Relaxed surfaces of TlV3O8 (P21/m)

Miller indices refer to the conventional cell with roughly a = 5.0 Å, b = 8.4 Å, c = 7.9 Å, beta = 83.2°. A slab's termination, or an adsorbate's site, needn't be the most stable one. Unless it was free, the lattice is the bulk crystal's, which may come from another functional.

A (001) slab (32 O, 4 Tl and 12 V atoms), relaxed in r2SCAN+U:
48
Lattice="5.02 0 0 0 8.4117 0 0 0 29.1821" pbc="T T F"
Tl 2.036 6.309 7.51
O 5.017 4.767 8.126
O 5.017 7.85 8.126
O 0.146 2.103 8.724
O 2.867 0.83 8.973
O 2.867 3.376 8.973
V 4.541 0.465 9.266
V 4.541 3.741 9.266
V 2.061 2.103 10.13
O 1.884 6.309 10.087
O 0.887 0.74 10.656
O 0.887 3.466 10.656
O 4.113 4.948 10.747
O 4.113 7.67 10.747
O 3.123 2.103 11.313
V 2.97 6.309 11.265
V 0.476 4.657 12.127
V 0.476 7.96 12.127
O 2.148 5.051 12.455
O 2.148 7.566 12.455
O 4.844 6.309 12.675
O 4.993 0.536 13.276
O 4.993 3.67 13.276
Tl 2.851 2.103 14.132
Tl 3.267 6.309 15.05
O 1.125 4.742 15.906
O 1.125 7.876 15.906
O 1.274 2.103 16.508
O 3.97 0.845 16.727
O 3.97 3.361 16.727
V 0.622 0.451 17.055
V 0.622 3.755 17.055
V 3.148 2.103 17.917
O 2.995 6.309 17.869
O 2.006 0.742 18.435
O 2.006 3.464 18.435
O 0.212 4.946 18.526
O 0.212 7.672 18.526
O 4.235 2.103 19.096
V 4.057 6.309 19.052
V 1.577 4.671 19.916
V 1.577 7.947 19.916
O 3.251 5.036 20.209
O 3.251 7.582 20.209
O 0.952 6.309 20.458
O 1.102 0.561 21.056
O 1.102 3.644 21.056
Tl 4.083 2.103 21.672

A (102) slab (64 O, 8 Tl and 24 V atoms), relaxed in r2SCAN+U:
96
Lattice="8.4117 0 0 0 11.8427 0 0 0 26.6218" pbc="T T F"
O 4.95 8.643 7.078
O 7.668 8.643 7.078
O 2.103 7.339 7.207
O 5.076 11.235 7.361
O 7.541 11.235 7.361
O 2.103 10.082 7.489
V 6.309 9.768 7.607
V 0.47 7.658 7.915
V 3.736 7.658 7.915
O 0.507 1.651 8.029
O 3.699 1.651 8.029
Tl 6.309 4.34 8.19
O 4.421 6.245 8.315
O 8.197 6.245 8.315
V 4.678 0.516 8.596
V 7.939 0.516 8.596
O 6.309 1.385 8.626
Tl 2.103 3.634 8.772
V 2.103 9.978 9.053
O 6.309 9.679 9.193
O 0.851 8.495 9.371
O 3.355 8.495 9.371
O 0.73 11.112 9.503
O 3.475 11.112 9.503
O 4.949 0.687 10.578
O 7.669 0.687 10.578
O 5.048 3.301 10.562
O 7.569 3.301 10.562
O 2.103 1.837 10.782
V 6.309 1.876 10.943
Tl 6.309 7.998 11.295
O 0.521 5.485 11.361
O 3.685 5.485 11.361
O 2.103 10.421 11.449
V 0.454 11.257 11.432
V 3.752 11.257 11.432
V 4.661 4.348 11.908
V 7.957 4.348 11.908
O 6.309 5.191 11.918
O 4.746 10.13 11.974
O 7.871 10.13 11.974
Tl 2.103 7.635 12.052
V 2.103 1.878 12.377
O 6.309 1.959 12.532
O 0.843 0.494 12.757
O 3.362 0.494 12.757
O 0.744 3.088 12.755
O 3.462 3.088 12.755
O 4.95 4.492 13.867
O 7.668 4.492 13.867
O 5.049 7.087 13.865
O 7.568 7.087 13.865
O 2.103 5.621 14.09
V 6.309 5.702 14.245
O 0.541 9.293 14.648
O 3.665 9.293 14.648
Tl 6.309 11.788 14.57
O 2.103 2.389 14.704
V 0.455 3.233 14.713
V 3.751 3.233 14.713
V 4.66 8.167 15.189
V 7.958 8.167 15.189
O 6.309 9.002 15.173
O 4.726 2.095 15.261
O 7.891 2.095 15.261
Tl 2.103 11.425 15.327
V 2.103 5.704 15.679
O 6.309 5.743 15.84
O 0.743 6.894 16.044
O 3.463 6.894 16.044
O 0.842 4.279 16.06
O 3.363 4.279 16.06
O 4.936 8.311 17.119
O 7.681 8.311 17.119
O 5.057 10.928 17.251
O 7.561 10.928 17.251
O 2.103 9.744 17.429
V 6.309 9.445 17.568
Tl 6.309 3.946 17.849
O 2.103 6.196 17.996
V 0.473 7.065 18.025
V 3.733 7.065 18.025
O 0.215 1.336 18.307
O 3.991 1.336 18.307
Tl 2.103 3.241 18.432
O 4.712 5.929 18.593
O 7.905 5.929 18.593
V 4.676 11.765 18.707
V 7.942 11.765 18.707
V 2.103 9.655 19.015
O 6.309 9.341 19.133
O 0.87 8.188 19.261
O 3.336 8.188 19.261
O 6.309 0.242 19.415
O 0.744 10.78 19.544
O 3.462 10.78 19.544
